Relaxed structures from a DFT study of P on In's site near the interface of HfO2 on In-terminated InP(001)

They can include metastable forms and reference structures, such as a clean host or a free molecule. Learned potentials proposed many of the starting structures, and made any amorphous part.

A periodic cell (H2Hf40In47O91P41, charge +1, net moment 1 μB), relaxed in r2SCAN:
221
Lattice="11.8136 0 0 0 11.8136 0 -0.8021 0.7051 27.9106" pbc="T T T"
H 9.492 10.488 0.104
O 1.34 1.616 0.215
In 9.139 5.604 0.182
In 11.674 8.83 0.234
In 5.269 9.241 0.222
In 8.709 0.154 0.607
In 11.507 3.087 0.729
In 2.726 0.123 1.134
P 7.146 4.506 1.514
P 3.995 7.55 1.646
P 1.291 4.818 1.662
P 10.022 7.511 1.65
P 6.897 10.532 1.773
P 4.3 1.914 1.859
P 1.032 10.36 2.003
P 9.982 1.677 2.148
In 5.609 6.054 3.011
In 8.429 8.997 3.126
In 2.609 3.319 3.233
In 11.534 6.087 3.205
In 5.567 0.197 3.338
In 8.403 3.201 3.367
In 2.634 8.91 3.358
In 11.467 0.133 3.481
P 1.21 1.707 4.745
P 4.154 4.705 4.705
P 9.976 4.691 4.729
P 6.981 7.522 4.657
P 9.906 10.401 4.745
P 7.013 1.655 4.84
P 1.11 7.512 4.821
P 4.068 10.503 4.79
In 5.511 3.17 6.225
In 11.463 3.176 6.165
In 8.467 6.116 6.205
In 5.551 8.998 6.245
In 11.444 9.025 6.241
In 8.507 11.934 6.231
In 2.588 0.172 6.256
In 2.642 6.076 6.254
P 9.985 1.671 7.632
P 4.044 1.688 7.703
P 1.124 4.608 7.718
P 6.99 4.641 7.709
P 9.972 7.554 7.713
P 1.068 10.531 7.742
P 4.007 7.59 7.797
P 7.071 10.457 7.755
In 8.458 3.087 9.104
In 5.498 11.961 9.099
In 11.484 0.319 9.169
In 2.578 3.134 9.216
In 11.389 6.036 9.172
In 5.526 6.103 9.219
In 2.449 9.033 9.297
In 8.591 9.004 9.261
P 6.955 1.617 10.575
P 9.974 4.492 10.585
P 4.049 10.502 10.616
P 3.988 4.662 10.706
P 7.082 7.531 10.684
P 10.104 10.642 10.737
P 1.185 1.647 10.754
P 0.915 7.484 10.875
In 5.432 3.052 12.019
In 5.582 9.072 12.039
In -0.269 3.221 12.143
In 8.552 5.956 12.067
In 8.422 12.008 12.075
In 2.486 11.738 12.219
In 2.492 6.061 12.296
P -0.1 10.367 12.275
P 0.109 8.286 12.844
P 9.882 1.778 13.437
P 6.908 4.557 13.445
P 4.069 1.567 13.642
P 4.028 7.759 13.552
P 7.017 10.486 13.597
P 10.05 7.271 13.657
P 0.924 4.714 13.83
In 11.092 11.749 14.536
In 2.807 3.397 14.808
In 5.566 6.188 14.813
In 2.964 9.655 14.837
In 8.226 2.98 14.889
In 8.386 8.847 14.988
In 5.752 12.118 15.122
O 10.168 10.031 15.171
O 3.974 5.069 15.592
H 1.489 9.823 15.708
In 11.073 5.964 15.779
O 7.115 7.18 15.841
O 7.252 1.471 15.927
O 9.487 4.356 15.881
O 4.468 10.58 16.049
O -0.228 11.796 16.591
O -0.344 7.884 16.728
O 2.528 3.113 16.862
Hf 10.794 9.812 17.034
O 1.01 5.617 17.126
O 8.634 8.984 17.146
Hf 3.198 5.162 17.458
O 5.095 1.148 17.565
O 7.035 3.612 17.66
O 3.009 7.227 17.749
Hf 8.963 4.079 17.787
O 6.851 11.225 17.77
O 9.144 2.03 17.881
O -0.009 2.791 17.93
O 10.325 5.738 17.925
Hf 7.218 7.391 17.854
Hf 4.866 10.856 17.974
Hf 7.137 1.511 18.139
Hf 3.437 2.02 18.249
O 0.742 9.509 18.234
Hf 10.954 1.043 18.302
O 5.443 6.285 18.284
Hf 1.005 7.486 18.261
O 5.862 8.788 18.284
O 9.807 11.073 18.275
O 4.427 3.856 18.363
O 2.968 11.791 18.428
Hf 0.116 4.511 18.786
O 7.864 5.6 18.911
Hf 8.14 10.153 19.009
O 2.063 5.002 19.235
Hf 6.016 4.571 19.44
Hf 4.266 7.667 19.411
O 8.514 7.964 19.399
O 4.007 9.77 19.528
O 0.457 11.85 19.536
O 9.96 4.144 19.599
Hf 1.905 10.422 19.664
O 6.334 2.594 19.821
O -0.212 6.884 19.922
O 7.761 12.272 19.877
Hf 9.552 6.321 20.013
O 2.182 8.146 19.958
O 3.093 2.499 20.148
O 10.437 1.484 20.455
O 4.212 5.639 20.486
O 6.828 9.826 20.61
O 9.526 10.127 20.588
O 5.029 12.116 20.629
O 0.364 4.019 20.757
Hf 2.358 4.323 21.176
Hf 10.981 11.478 21.223
O 0.572 9.892 21.311
Hf 6.797 1.405 21.39
O 4.884 8.014 21.365
Hf 5.004 10.229 21.425
Hf 10.273 3.265 21.456
O 6.534 5.004 21.473
O 2.863 11.094 21.481
O 9.345 5.215 21.723
Hf 0.996 7.792 21.721
Hf 3.409 1.267 21.753
O 8.275 2.734 22.029
Hf 8.235 9.904 22.109
O 2.023 2.693 22.322
Hf 5.056 6.149 22.329
O 1.835 5.98 22.366
O 5.042 2.102 22.512
O 8.231 7.985 22.499
O 6.736 11.414 22.586
O 0.462 12.276 22.581
O 9.703 11.22 22.815
O 3.955 4.539 23.041
O -0.456 7.727 22.95
O 2.316 8.761 22.979
O -0.57 3.38 23.216
Hf 7.899 4.624 23.152
Hf 1.652 10.693 23.252
O 4.648 10.197 23.409
O 2.755 0.751 23.741
O 6.549 6.068 23.849
Hf 0.789 2.073 23.897
O 4.05 6.806 24.126
O 6.596 3.283 24.33
O 9.113 5.963 24.307
O 8.058 9.865 24.254
O -0.035 10.036 24.292
Hf 4.647 3.012 24.398
Hf 2.239 5.68 24.413
Hf 8.068 7.763 24.483
O 9.011 3.453 24.562
Hf 6.27 10.912 24.602
O 10.863 0.919 24.73
O 2.217 3.603 24.684
O 0.203 5.913 24.814
O 6.015 8.472 24.762
Hf 3.757 8.817 24.773
Hf 9.902 10.817 24.795
O 5.235 0.923 24.917
Hf -0.093 8.059 24.913
O 2.478 10.377 25.112
Hf 10.444 4.696 25.2
O 7.983 12.068 25.239
O 1.985 7.616 25.291
O 9.816 8.593 25.389
Hf 7.869 2.175 25.61
Hf 5.515 6.563 25.711
O -0.051 3.244 25.848
Hf 3.418 12.098 25.77
O 1.453 1.23 25.901
O 4.992 4.626 25.944
O 4.86 10.451 26.087
O 3.738 2.391 26.396
O 7.366 6.882 26.386
Hf -0.593 1.206 26.626
Hf 1.867 3.278 26.672
O 2.252 5.237 26.691
O 4.205 7.805 26.656
O 10.679 11.084 26.752
O 9.448 2.062 26.965
O 9.798 5.061 27.135
O 0.208 8.209 27.075
O 6.756 2.269 27.293
In 2.01 7.176 27.507
O 3.133 11.576 27.736
In 5.131 3.479 27.803

A periodic cell (H2Hf40In47O91P41), relaxed in r2SCAN:
221
Lattice="11.8136 0 0 0 11.8136 0 -0.8021 0.7051 27.9106" pbc="T T T"
O 1.331 1.617 0.225
In 9.152 5.591 0.155
In 5.28 9.283 0.241
In 11.682 8.851 0.256
H 9.779 10.513 0.497
In 8.838 0.205 0.617
In 11.583 3.166 0.737
In 2.738 0.15 1.141
P 7.173 4.515 1.501
P 10.059 7.485 1.635
P 4.033 7.569 1.632
P 1.372 4.877 1.656
P 6.977 10.569 1.7
P 4.328 1.932 1.841
P 1.069 10.376 2.007
P 10.065 1.765 2.155
In 5.676 6.092 2.986
In 8.509 9.034 3.064
In 2.685 3.371 3.224
In 11.59 6.112 3.203
In 5.653 0.229 3.283
In 2.704 8.95 3.344
In 8.455 3.254 3.36
In 11.535 0.188 3.468
P 7.094 7.543 4.595
P 1.292 1.764 4.722
P 4.245 4.737 4.684
P 10.051 4.707 4.725
P 9.97 10.442 4.699
P 4.167 10.541 4.741
P 7.083 1.679 4.807
P 1.185 7.543 4.791
In 2.707 0.241 6.203
In 8.596 0.165 6.207
In 5.607 3.204 6.21
In 11.547 3.21 6.175
In 2.734 6.122 6.219
In 8.546 6.136 6.188
In 5.693 9.038 6.155
In 11.517 9.067 6.19
P 10.078 1.687 7.63
P 1.196 10.564 7.627
P 4.156 1.727 7.691
P 7.098 4.645 7.705
P 1.196 4.699 7.688
P 4.223 7.59 7.68
P 10.044 7.592 7.659
P 7.173 10.477 7.704
In -0.247 0.245 9.122
In 8.597 3.135 9.135
In 2.662 3.217 9.146
In 2.708 9.087 9.081
In 5.666 12.012 9.073
In 5.643 6.112 9.228
In 11.477 6.148 9.176
In 8.622 8.973 9.229
P 4.177 10.579 10.547
P 7.152 1.585 10.599
P 1.212 1.733 10.61
P 10.043 4.622 10.614
P 4.032 4.721 10.687
P 7.176 7.511 10.725
P 1.143 7.74 10.668
P 10.244 10.453 10.68
P 0.516 9.812 11.273
In 5.546 3.078 11.951
In 5.648 9.105 11.996
In 2.725 12.075 12.027
In -0.203 3.261 12.088
In 8.596 11.868 12.137
In 8.672 6.018 12.281
In 2.48 6.164 12.286
P 1.242 10.432 13.306
P 10.054 1.693 13.424
P 7.003 4.461 13.447
P 4.178 7.684 13.509
P 4.203 1.63 13.608
P 7.093 10.421 13.611
P 0.964 4.754 13.769
P 10.164 7.341 13.76
In 11.311 11.766 14.645
In 2.84 3.418 14.725
In 5.634 6.058 14.808
In 8.321 2.842 14.861
In 8.464 8.725 14.987
In 2.991 9.252 15.047
In 5.791 12.041 15.076
O 10.119 10.177 15.211
O 3.955 5.08 15.596
In 10.873 6.021 15.812
O 7.224 1.443 15.945
O 9.457 4.239 15.932
O 7.062 7.102 15.921
O 4.425 10.587 15.998
H 1.904 9.108 16.353
O -0.215 11.815 16.723
O 2.467 3.083 16.777
O -0.473 7.932 16.809
O 0.875 5.635 17.127
Hf 10.677 9.853 17.069
O 8.568 9.023 17.176
Hf 3.055 5.121 17.413
O 5.015 1.15 17.586
O 6.927 3.603 17.697
Hf 8.854 4.072 17.814
O 2.933 7.156 17.79
O 6.763 11.225 17.79
O 9.068 2.037 17.939
O 10.183 5.751 17.949
Hf 7.134 7.39 17.891
Hf 4.781 10.849 17.941
O -0.036 2.797 17.985
Hf 7.058 1.504 18.154
Hf 3.344 2.017 18.22
O 4.32 3.866 18.343
Hf 0.913 7.524 18.258
O 5.753 8.795 18.257
O 0.603 9.539 18.324
O 9.714 11.13 18.317
Hf 10.899 1.068 18.363
O 5.401 6.303 18.369
O 2.889 11.781 18.413
Hf 0.015 4.538 18.801
O 7.774 5.588 18.964
Hf 8.07 10.168 19.019
O 1.981 4.924 19.215
Hf 4.186 7.664 19.408
O 8.442 7.968 19.424
Hf 5.916 4.552 19.453
O 3.937 9.775 19.532
O 9.881 4.13 19.617
O 0.411 11.884 19.603
Hf 1.836 10.432 19.677
O 6.243 2.575 19.847
O -0.276 6.861 19.91
O 7.684 12.263 19.897
Hf 9.46 6.322 20.026
O 2.108 8.155 19.961
O 3.027 2.474 20.139
O 10.368 1.486 20.51
O 4.11 5.589 20.521
O 6.764 9.811 20.625
O 9.472 10.124 20.6
O 4.968 12.103 20.671
O 0.277 4.046 20.785
Hf 2.28 4.308 21.16
O 0.511 9.887 21.343
Hf 10.924 11.472 21.252
Hf 6.732 1.393 21.407
O 4.816 7.988 21.361
Hf 4.938 10.211 21.427
Hf 10.21 3.275 21.478
O 6.456 4.978 21.492
O 2.8 11.086 21.497
O 9.268 5.203 21.741
Hf 0.943 7.786 21.726
Hf 3.348 1.259 21.751
O 8.21 2.724 22.054
Hf 8.185 9.887 22.113
O 1.951 2.685 22.319
Hf 4.987 6.13 22.33
O 1.791 5.973 22.366
O 4.973 2.1 22.524
O 8.194 7.963 22.493
O 6.697 11.401 22.612
O 0.413 12.266 22.61
O 9.644 11.217 22.836
O -0.507 7.708 22.96
O 2.264 8.749 22.984
O 3.893 4.535 23.093
Hf 7.829 4.601 23.166
O -0.637 3.393 23.264
Hf 1.603 10.681 23.262
O 4.595 10.174 23.413
O 2.719 0.756 23.751
Hf 0.74 2.06 23.912
O 6.5 6.065 23.853
O 4.013 6.807 24.126
O 8.033 9.833 24.25
O 6.527 3.266 24.333
O 9.066 5.933 24.311
O -0.082 10.011 24.296
Hf 4.582 2.995 24.399
Hf 2.206 5.667 24.407
Hf 8.037 7.737 24.479
O 8.932 3.422 24.599
Hf 6.235 10.858 24.61
O 10.82 0.91 24.745
O 2.153 3.585 24.684
O 0.166 5.895 24.812
O 5.988 8.48 24.775
Hf 3.706 8.805 24.786
Hf 9.865 10.792 24.807
O 5.224 0.895 24.936
Hf -0.133 8.035 24.925
O 2.43 10.369 25.121
Hf 10.414 4.653 25.159
O 1.945 7.599 25.285
O 7.935 11.992 25.313
O 9.776 8.562 25.403
Hf 7.776 2.122 25.601
Hf 5.481 6.55 25.709
Hf 3.392 12.085 25.767
O 1.416 1.216 25.906
O -0.1 3.223 25.881
O 4.957 4.623 25.962
O 4.806 10.423 26.089
O 3.704 2.38 26.38
O 7.334 6.871 26.385
Hf -0.627 1.192 26.64
O 4.159 7.772 26.647
Hf 1.841 3.267 26.671
O 2.222 5.225 26.683
O 10.67 11.063 26.74
O 9.371 1.972 26.959
O 9.81 5.047 27.124
O 0.204 8.22 27.08
O 6.74 2.269 27.311
In 2.002 7.174 27.507
O 3.135 11.6 27.742
In 5.125 3.483 27.804

A periodic cell (H2Hf40In47O91P41, charge -4), relaxed in r2SCAN:
221
Lattice="11.8136 0 0 0 11.8136 0 -0.8021 0.7051 27.9106" pbc="T T T"
O 1.397 1.569 0.164
In 11.543 8.841 0.222
In 5.241 9.124 0.224
In 9.089 5.465 0.356
In 8.529 0.144 0.625
In 10.98 3.444 0.629
In 2.69 0.086 1.115
P 6.87 4.605 1.568
P 3.838 7.54 1.635
P 1.133 4.766 1.69
P 9.857 7.621 1.657
P 6.784 10.503 1.814
P 4.228 1.899 1.861
P 0.939 10.371 1.963
P 9.894 1.645 2.094
In 5.381 6.05 3.055
In 8.278 3.213 3.247
In 2.54 3.314 3.205
In 11.41 6.178 3.154
In 8.376 9.058 3.185
In 2.506 8.928 3.329
In 11.382 0.138 3.439
In 5.487 0.219 3.35
P 9.875 4.689 4.627
P 6.878 7.519 4.608
P 1.124 1.722 4.692
P 3.948 10.526 4.728
P 6.946 1.697 4.817
P 4.018 4.695 4.761
P 1.014 7.536 4.817
P 9.847 10.456 4.788
In 11.376 3.204 6.092
In 8.385 6.101 6.134
In 5.436 9.009 6.143
In 2.536 0.236 6.214
In 8.447 0.194 6.235
In 5.461 3.196 6.235
In 2.538 6.108 6.272
In 11.367 9.043 6.261
P 9.955 1.719 7.623
P 9.872 7.523 7.641
P 6.913 10.496 7.596
P 3.999 1.719 7.703
P 1.033 4.607 7.663
P 6.952 4.654 7.712
P 3.984 7.613 7.749
P 1.063 10.568 7.667
In 11.458 0.291 9.132
In 8.476 3.154 9.134
In 11.382 6.111 9.141
In 8.393 9.011 9.071
In 5.516 12.012 9.076
In 2.536 3.217 9.185
In 5.48 6.132 9.229
In 2.477 9.11 9.236
P 10.01 10.428 10.382
P 7.038 1.601 10.575
P 9.976 4.587 10.608
P 4.073 10.584 10.585
P 1.148 1.692 10.673
P 3.884 4.774 10.716
P 7.056 7.535 10.675
P 0.778 7.761 10.664
P 10.902 8.83 11.671
In 5.494 3.165 11.923
In 5.535 9.076 12.023
In 8.595 11.842 11.984
In -0.294 3.229 12.125
In 8.654 6.099 12.181
In 2.656 12.033 12.153
In 2.302 6.341 12.299
P 10.022 1.592 13.417
P 7.01 4.511 13.41
P 1.363 10.386 13.47
P 7.118 10.408 13.526
P 4.234 1.675 13.574
P 4.059 7.755 13.601
P 0.941 4.735 13.782
P 10.162 7.237 13.817
In -0.345 11.741 14.627
In 2.868 3.438 14.718
In 5.621 6.131 14.736
In 8.316 2.839 14.804
In 8.52 8.772 14.956
In 5.873 12.069 14.986
In 2.988 9.561 15.144
O 10.154 10.206 15.218
O 4.013 5.069 15.593
In 10.996 5.959 15.817
O 9.505 4.159 15.904
O 7.075 7.145 15.882
O 7.255 1.45 15.954
O 4.627 10.673 16.037
H 2.386 9.038 16.684
O -0.164 11.794 16.748
O 2.563 3.068 16.783
O -0.332 7.941 16.769
Hf 10.741 9.841 17.058
O 0.994 5.627 17.15
O 8.653 9.003 17.17
Hf 3.169 5.095 17.43
O 5.117 1.154 17.695
O 7.022 3.577 17.716
Hf 8.949 4.029 17.787
O 6.887 11.22 17.84
O 10.283 5.713 17.914
O 3.043 7.092 17.866
Hf 7.227 7.378 17.854
O 9.157 1.997 17.952
O 0.05 2.775 17.986
Hf 4.905 10.865 17.98
Hf 7.149 1.489 18.19
Hf 3.42 2.003 18.243
Hf 1.026 7.544 18.239
O 5.877 8.788 18.288
Hf 10.99 1.038 18.368
O 4.432 3.844 18.359
O 5.508 6.296 18.363
O 0.627 9.538 18.384
O 9.807 11.09 18.366
O 2.973 11.767 18.409
Hf 0.127 4.521 18.801
O 7.88 5.574 18.925
Hf 8.162 10.126 19.055
O 2.098 4.83 19.217
Hf 4.295 7.655 19.429
O 8.543 7.944 19.414
Hf 6.018 4.559 19.461
O 4.039 9.767 19.545
O 9.982 4.104 19.59
O 0.52 11.891 19.623
Hf 1.929 10.416 19.68
O 6.346 2.587 19.88
O -0.168 6.825 19.864
Hf 9.569 6.293 19.982
O 2.198 8.168 19.972
O 7.774 12.26 19.95
O 3.117 2.448 20.153
O 10.448 1.456 20.512
O 4.221 5.615 20.516
O 6.849 9.798 20.649
O 9.551 10.083 20.638
O 5.051 12.101 20.686
O 0.364 4.059 20.789
Hf 2.365 4.315 21.184
O 0.616 9.88 21.347
Hf 11.016 11.44 21.253
Hf 6.811 1.404 21.435
O 4.88 8.008 21.395
Hf 10.271 3.244 21.451
O 6.551 5.026 21.485
Hf 5.025 10.207 21.466
O 2.905 11.053 21.515
O 9.365 5.206 21.699
Hf 1.035 7.766 21.743
Hf 3.445 1.249 21.768
O 8.284 2.737 22.039
Hf 8.254 9.91 22.157
O 2.067 2.688 22.331
O 1.941 5.989 22.354
Hf 5.075 6.155 22.362
O 5.05 2.117 22.543
O 8.233 8.006 22.546
O 6.732 11.39 22.62
O 0.501 12.237 22.607
O 9.725 11.235 22.832
O -0.456 7.763 22.926
O 4.006 4.568 23.1
O 2.261 8.7 23.088
O -0.516 3.328 23.171
Hf 7.913 4.65 23.166
Hf 1.701 10.675 23.277
O 4.668 10.14 23.453
O 2.788 0.731 23.747
Hf 0.86 2.025 23.923
O 6.578 6.084 23.872
O 9.17 5.977 24.22
O 4.116 6.866 24.171
O 8.11 9.893 24.308
O 0.013 10.052 24.324
Hf 4.643 3.018 24.442
O 6.595 3.331 24.357
O 9.027 3.479 24.523
Hf 2.381 5.675 24.494
Hf 8.157 7.759 24.536
O 0.384 5.955 24.615
Hf 6.304 10.917 24.638
O 10.9 0.9 24.738
O 2.345 3.576 24.698
O 6.123 8.488 24.825
Hf 9.952 10.839 24.815
O 5.24 0.923 24.934
Hf 10.635 4.681 24.915
Hf 0.013 8.073 24.902
Hf 3.801 8.814 24.906
O 2.51 10.371 25.148
O 7.99 12.151 25.177
O 9.9 8.604 25.355
O 2.065 7.602 25.482
Hf 7.89 2.242 25.615
O 0.06 3.138 25.675
Hf 5.619 6.595 25.772
Hf 3.442 12.091 25.816
O 1.497 1.163 25.894
O 4.936 4.675 25.939
O 4.894 10.464 26.117
O 7.475 6.812 26.422
O 3.758 2.375 26.455
Hf -0.614 1.29 26.649
Hf 1.858 3.226 26.693
O 2.208 5.195 26.722
O 10.436 5.159 26.744
O 4.406 7.887 26.738
O 10.607 11.153 26.793
O 9.465 2.203 26.939
O 0.114 8.243 27.069
O 6.722 2.337 27.286
In 1.656 6.983 27.714
H 8.399 11.28 27.725
In 5.086 3.544 27.829
O 3.148 11.531 27.763

A periodic cell (H2Hf40In47O91P41, charge -3, net moment 1 μB), relaxed in r2SCAN:
221
Lattice="11.8136 0 0 0 11.8136 0 -0.8021 0.7051 27.9106" pbc="T T T"
O 1.412 1.564 0.152
In 11.54 8.848 0.224
In 5.229 9.107 0.205
In 9.076 5.47 0.352
In 8.484 0.137 0.648
In 10.931 3.412 0.584
In 2.693 0.08 1.111
P 6.858 4.612 1.58
P 3.819 7.533 1.637
P 1.085 4.724 1.696
P 9.841 7.622 1.656
P 6.75 10.483 1.829
P 4.22 1.895 1.875
P 0.934 10.377 1.972
P 9.863 1.639 2.105
In 5.353 6.045 3.07
In 2.51 3.291 3.217
In 11.386 6.167 3.152
In 8.347 9.041 3.199
In 8.256 3.212 3.262
In 2.494 8.923 3.338
In 11.356 0.133 3.446
In 5.455 0.204 3.37
P 9.844 4.702 4.647
P 6.838 7.518 4.645
P 1.091 1.708 4.728
P 6.917 1.69 4.828
P 3.976 4.693 4.775
P 0.985 7.533 4.817
P 9.825 10.441 4.797
P 3.922 10.512 4.772
In 11.341 3.211 6.105
In 8.418 0.182 6.233
In 5.419 3.185 6.234
In 8.36 6.113 6.165
In 5.404 9.001 6.205
In 2.481 0.2 6.258
In 2.5 6.116 6.281
In 11.342 9.028 6.273
P 9.921 1.711 7.617
P 6.922 10.478 7.64
P 3.956 1.705 7.711
P 0.99 4.631 7.691
P 6.904 4.654 7.714
P 9.843 7.543 7.695
P 0.992 10.543 7.739
P 3.895 7.623 7.813
In 8.408 3.112 9.101
In 5.47 11.986 9.071
In 11.326 0.246 9.183
In 2.484 3.199 9.179
In 5.437 6.134 9.219
In 11.318 6.088 9.18
In 8.452 9.098 9.166
In 2.353 9.081 9.346
P 6.961 1.602 10.572
P 9.916 4.523 10.597
P 10.017 10.447 10.602
P 4.029 10.559 10.599
P 1.081 1.698 10.662
P 3.887 4.715 10.708
P 7.012 7.56 10.652
P 0.786 7.553 10.89
In 5.459 3.134 11.936
In 5.509 9.078 12.046
In 8.512 11.885 11.97
In -0.337 3.216 12.148
In 8.478 5.984 12.069
In 2.649 12.089 12.103
In 2.403 6.176 12.338
P 11.174 8.592 12.319
P 9.962 1.607 13.423
P 6.945 4.499 13.446
P 7.065 10.439 13.541
P 1.376 10.485 13.485
P 4.203 1.67 13.608
P 4.042 7.738 13.613
P 10.048 7.166 13.664
P 0.917 4.695 13.833
In -0.389 11.785 14.617
In 8.311 2.873 14.823
In 2.847 3.41 14.782
In 5.615 6.156 14.774
In 8.493 8.834 14.932
In 5.835 12.078 15.036
In 2.966 9.525 15.142
O 10.208 10.142 15.152
O 4.012 5.057 15.595
O 9.517 4.261 15.849
In 11.111 5.948 15.776
O 7.146 7.166 15.833
O 7.257 1.462 15.937
O 4.584 10.642 16.053
H 2.286 9.006 16.641
O -0.299 7.917 16.695
O -0.16 11.782 16.715
O 2.577 3.079 16.836
Hf 10.765 9.826 17.028
O 1.06 5.635 17.143
O 8.685 8.995 17.123
Hf 3.24 5.115 17.463
O 5.141 1.152 17.659
O 7.07 3.597 17.684
Hf 9 4.05 17.753
Hf 7.273 7.385 17.829
O 6.907 11.225 17.803
O 9.181 2.011 17.896
O 0.028 2.79 17.944
O 10.344 5.716 17.865
O 3.082 7.12 17.855
Hf 4.923 10.869 17.987
Hf 7.175 1.503 18.165
Hf 1.06 7.542 18.218
Hf 10.999 1.038 18.346
Hf 3.458 2.004 18.262
O 5.531 6.289 18.3
O 5.928 8.787 18.286
O 9.817 11.087 18.316
O 4.484 3.834 18.366
O 0.625 9.525 18.357
O 2.995 11.773 18.414
Hf 0.165 4.526 18.784
O 7.923 5.592 18.893
Hf 8.174 10.139 19.04
O 2.134 4.845 19.22
Hf 6.065 4.574 19.447
Hf 4.336 7.657 19.422
O 8.58 7.959 19.379
O 4.061 9.765 19.531
O 10.009 4.133 19.567
O 0.528 11.884 19.591
Hf 1.941 10.414 19.672
O -0.14 6.821 19.839
O 6.383 2.6 19.851
O 7.793 12.268 19.916
Hf 9.606 6.301 19.974
O 2.215 8.176 19.95
O 3.144 2.465 20.16
O 10.465 1.466 20.479
O 4.268 5.651 20.48
O 6.868 9.811 20.633
O 9.563 10.11 20.614
O 5.069 12.11 20.656
O 0.39 4.051 20.769
Hf 2.387 4.32 21.19
Hf 11.033 11.453 21.241
O 0.631 9.89 21.328
Hf 6.831 1.414 21.415
Hf 10.292 3.255 21.433
O 4.904 8.026 21.39
O 6.58 5.037 21.467
Hf 5.044 10.217 21.458
O 2.921 11.062 21.495
O 9.391 5.218 21.682
Hf 1.066 7.776 21.736
Hf 3.466 1.255 21.767
O 8.305 2.745 22.019
Hf 8.272 9.923 22.145
O 2.084 2.691 22.327
O 1.963 5.998 22.344
Hf 5.098 6.164 22.353
O 5.08 2.118 22.529
O 8.255 8.019 22.53
O 6.75 11.406 22.6
O 0.517 12.248 22.592
O 9.747 11.237 22.82
O -0.426 7.774 22.914
O 4.028 4.568 23.062
O 2.297 8.719 23.06
O -0.505 3.331 23.153
Hf 7.932 4.655 23.159
Hf 1.716 10.684 23.269
O 4.689 10.163 23.442
O 2.804 0.736 23.736
Hf 0.872 2.033 23.914
O 6.593 6.088 23.858
O 9.183 5.986 24.206
O 4.128 6.869 24.159
O 8.116 9.907 24.295
O 0.031 10.058 24.318
Hf 4.661 3.03 24.435
O 6.614 3.342 24.355
O 9.043 3.486 24.515
Hf 2.389 5.691 24.499
Hf 8.166 7.77 24.521
O 0.394 5.962 24.602
Hf 6.317 10.941 24.628
O 10.913 0.904 24.73
O 2.366 3.589 24.691
O 6.131 8.487 24.803
Hf 9.964 10.845 24.806
O 5.249 0.943 24.925
Hf 10.647 4.691 24.913
Hf 0.023 8.078 24.9
Hf 3.817 8.823 24.888
O 2.527 10.379 25.135
O 8.006 12.172 25.167
O 9.908 8.617 25.34
O 2.072 7.615 25.462
Hf 7.907 2.257 25.621
O 0.075 3.146 25.662
Hf 5.629 6.606 25.762
Hf 3.453 12.099 25.812
O 1.508 1.171 25.879
O 4.941 4.684 25.926
O 4.912 10.478 26.106
O 7.484 6.819 26.409
O 3.768 2.384 26.459
Hf -0.601 1.293 26.64
Hf 1.867 3.232 26.686
O 2.206 5.206 26.72
O 10.46 5.182 26.738
O 4.421 7.905 26.727
O 10.603 11.161 26.791
O 9.495 2.245 26.941
O 0.109 8.244 27.069
O 6.728 2.347 27.287
In 1.605 6.953 27.749
H 8.374 11.311 27.706
In 5.09 3.553 27.828
O 3.147 11.526 27.753
